Relaxed structures: Al0.1875Ga0.8125As/Al0.625Ga0.375As on In0.4375Ga0.5625P(001)

Each layer is strained to the substrate's lattice, and an alloy is one quasirandom cell.

Bulk Al0.1875Ga0.8125As, strained in its (001) plane (Al0.1875Ga0.8125As), relaxed in r2SCAN+rVV10:
{"group": "Pmm2", "cell": {"a": 7.965, "b": 7.965, "c": 11.344}, "sites": [["Al", "1a", 0, 0, 0.0625], ["Al", "1a", 0, 0, 0.5621], ["Al", "1b", 0, 0.5, 0.562], ["As", "2e", 0.2497, 0, 0.6875], ["As", "2e", 0.2499, 0, 0.1874], ["As", "2f", 0.2498, 0.5, 0.6873], ["As", "2f", 0.2501, 0.5, 0.1874], ["As", "2g", 0, 0.2498, 0.9375], ["As", "2g", 0, 0.25, 0.4375], ["As", "2h", 0.5, 0.25, 0.9378], ["As", "2h", 0.5, 0.2501, 0.4377], ["Ga", "1b", 0, 0.5, 0.0623], ["Ga", "1c", 0.5, 0, 0.0628], ["Ga", "1c", 0.5, 0, 0.5628], ["Ga", "1d", 0.5, 0.5, 0.0625], ["Ga", "1d", 0.5, 0.5, 0.5628], ["Ga", "4i", 0.2503, 0.25, 0.3124], ["Ga", "4i", 0.2505, 0.2502, 0.8126]]}

Bulk Al0.625Ga0.375As, strained in its (001) plane (Al0.625Ga0.375As), relaxed in r2SCAN+rVV10:
{"group": "Pm", "cell": {"a": 7.965, "b": 7.965, "c": 11.373, "beta": 90.0}, "sites": [["Al", "1a", 0.9996, 0, 0.0621], ["Al", "1b", 0.0003, 0.5, 0.5626], ["Al", "1b", 0.5005, 0.5, 0.0627], ["Al", "1b", 0.9996, 0.5, 0.0623], ["Al", "2c", 0.25, 0.2499, 0.812], ["Al", "2c", 0.2501, 0.2499, 0.3127], ["Al", "2c", 0.7499, 0.2499, 0.3127], ["As", "1a", 0.2498, 0, 0.1874], ["As", "1a", 0.25, 0, 0.6876], ["As", "1a", 0.75, 0, 0.6875], ["As", "1a", 0.7502, 0, 0.1877], ["As", "1b", 0.2499, 0.5, 0.6876], ["As", "1b", 0.25, 0.5, 0.1875], ["As", "1b", 0.7501, 0.5, 0.1878], ["As", "1b", 0.7502, 0.5, 0.6875], ["As", "2c", 0.0003, 0.25, 0.9373], ["As", "2c", 0.4996, 0.2502, 0.9374], ["As", "2c", 0.5001, 0.25, 0.4375], ["As", "2c", 0.9999, 0.2501, 0.4375], ["Ga", "1a", 0.0001, 0, 0.5626], ["Ga", "1a", 0.4999, 0, 0.5627], ["Ga", "1a", 0.5003, 0, 0.0623], ["Ga", "1b", 0.5, 0.5, 0.5628], ["Ga", "2c", 0.7497, 0.2499, 0.8125]]}

A superlattice of the two layers (21 Al, 48 As and 27 Ga atoms), relaxed in r2SCAN:
96
Lattice="7.9649 0 0 0 7.9649 0 0 0 34.0752" pbc="T T T"
Al 0 0 0.705
Ga 3.982 0 0.709
Ga 0 3.982 0.706
Ga 3.982 3.982 0.706
As 1.99 0 2.124
As 5.975 0 2.124
As 1.993 3.982 2.125
As 5.972 3.982 2.125
Ga 1.994 1.991 3.543
Ga 5.971 1.991 3.543
Ga 1.994 5.974 3.543
Ga 5.971 5.974 3.543
As 0 1.991 4.963
As 3.982 1.992 4.965
As 0 5.974 4.963
As 3.982 5.973 4.965
Al 0 0 6.376
Ga 3.982 0 6.386
Al 0 3.982 6.375
Ga 3.982 3.982 6.386
As 1.988 0 7.799
As 5.977 0 7.799
As 1.989 3.982 7.798
As 5.976 3.982 7.798
Ga 1.994 1.993 9.219
Ga 5.97 1.993 9.219
Ga 1.994 5.972 9.219
Ga 5.97 5.972 9.219
As 0 1.989 10.636
As 3.982 1.991 10.639
As 0 5.976 10.636
As 3.982 5.974 10.639
Al 0 0 12.054
Ga 3.982 0 12.059
Ga 0 3.982 12.05
Ga 3.982 3.982 12.055
As 1.99 0 13.472
As 5.975 0 13.472
As 1.991 3.982 13.471
As 5.974 3.982 13.47
Ga 1.993 1.993 14.89
Ga 5.972 1.993 14.89
Ga 1.993 5.972 14.89
Ga 5.972 5.972 14.89
As 0 1.991 16.311
As 3.982 1.989 16.312
As 0 5.974 16.311
As 3.982 5.976 16.312
Al 0 0 17.728
Al 3.983 0 17.734
Al 0 3.982 17.725
Ga 3.982 3.982 17.727
As 1.99 0 19.152
As 5.975 0 19.152
As 1.989 3.982 19.151
As 5.976 3.982 19.151
Al 1.992 1.993 20.573
Al 5.973 1.993 20.572
Al 1.992 5.972 20.573
Al 5.973 5.972 20.572
As 3.983 1.991 21.991
As 7.964 1.99 21.991
As 3.983 5.974 21.991
As 7.964 5.975 21.991
Al 0.003 0 23.413
Ga 3.984 0 23.417
Ga 0 3.982 23.414
Ga 3.982 3.982 23.415
As 1.99 0 24.836
As 5.977 0 24.835
As 1.991 3.982 24.836
As 5.973 3.982 24.836
Al 1.992 1.992 26.25
Ga 5.972 1.992 26.257
Al 1.992 5.973 26.25
Ga 5.972 5.973 26.257
As 0.003 1.991 27.676
As 3.979 1.989 27.677
As 0.003 5.974 27.676
As 3.979 5.976 27.677
Al 3.986 0 29.101
Al 7.962 0 29.095
Ga 3.985 3.982 29.096
Al 7.962 3.982 29.092
As 1.991 0 30.517
As 5.975 0 30.521
As 1.988 3.982 30.517
As 5.976 3.982 30.52
Al 1.992 1.992 31.939
Al 5.973 1.992 31.94
Al 1.992 5.973 31.939
Al 5.973 5.972 31.94
As 0 1.99 33.358
As 3.982 1.991 33.358
As 0 5.975 33.358
As 3.982 5.974 33.358
